Relaxed crystal structures

ZnPt3O4 (Cmmm), relaxed in r2SCAN:
{"group": "Cmmm", "cell": {"a": 6.139, "b": 6.237, "c": 5.282}, "sites": [["Zn", "2a", 0, 0, 0], ["Pt", "2b", 0.5, 0, 0], ["Pt", "4f", 0.25, 0.25, 0.5], ["O", "8n", 0, 0.2505, 0.2458]]}

Rh3O4F (Cm), relaxed in r2SCAN:
{"group": "Cm", "cell": {"a": 10.132, "b": 3.017, "c": 7.552, "beta": 123.78}, "sites": [["Rh", "2a", 0, 0, 0], ["Rh", "2a", 0.5841, 0, 0.3979], ["Rh", "2a", 0.399, 0, 0.583], ["O", "2a", 0.0036, 0, 0.508], ["F", "2a", 0.5983, 0, 0.9023], ["O", "2a", 0.4194, 0, 0.0868], ["O", "2a", 0.1767, 0, 0.3259], ["O", "2a", 0.8263, 0, 0.6861]]}

MgZn3O4 (I4/mmm), relaxed in r2SCAN:
{"group": "I4/mmm", "cell": {"a": 4.25, "c": 8.518}, "sites": [["Mg", "2a", 0, 0, 0], ["Zn", "2b", 0, 0, 0.5], ["Zn", "4d", 0, 0.5, 0.25], ["O", "4c", 0, 0.5, 0], ["O", "4e", 0, 0, 0.2467]]}

MgPt3O4 (Cmmm), relaxed in r2SCAN:
{"group": "Cmmm", "cell": {"a": 6.194, "b": 6.22, "c": 5.266}, "sites": [["Mg", "2a", 0, 0, 0], ["Pt", "2b", 0.5, 0, 0], ["Pt", "4f", 0.25, 0.25, 0.5], ["O", "8n", 0, 0.2494, 0.2474]]}

Zn3RuO4 (I4/mmm), relaxed in r2SCAN:
{"group": "I4/mmm", "cell": {"a": 4.305, "c": 8.565}, "sites": [["Ru", "2a", 0, 0, 0], ["Zn", "2b", 0, 0, 0.5], ["Zn", "4d", 0, 0.5, 0.25], ["O", "4c", 0, 0.5, 0], ["O", "4e", 0, 0, 0.2541]]}

MgZn3O4 (I-42m), relaxed in r2SCAN:
{"group": "I-42m", "cell": {"a": 4.553, "c": 9.104}, "sites": [["Mg", "2a", 0, 0, 0], ["Zn", "2b", 0, 0, 0.5], ["Zn", "4d", 0, 0.5, 0.25], ["O", "8i", 0.2488, 0.2488, 0.1244]]}

Mg3ZnO4 (P-6m2), relaxed in r2SCAN:
{"group": "P-6m2", "cell": {"a": 3.478, "c": 8.452}, "sites": [["Zn", "1a", 0, 0, 0], ["O", "1c", "1/3", "2/3", 0], ["Mg", "2h", "1/3", "2/3", 0.25], ["O", "2g", 0, 0, 0.2531], ["Mg", "1b", 0, 0, 0.5], ["O", "1d", "1/3", "2/3", 0.5]]}
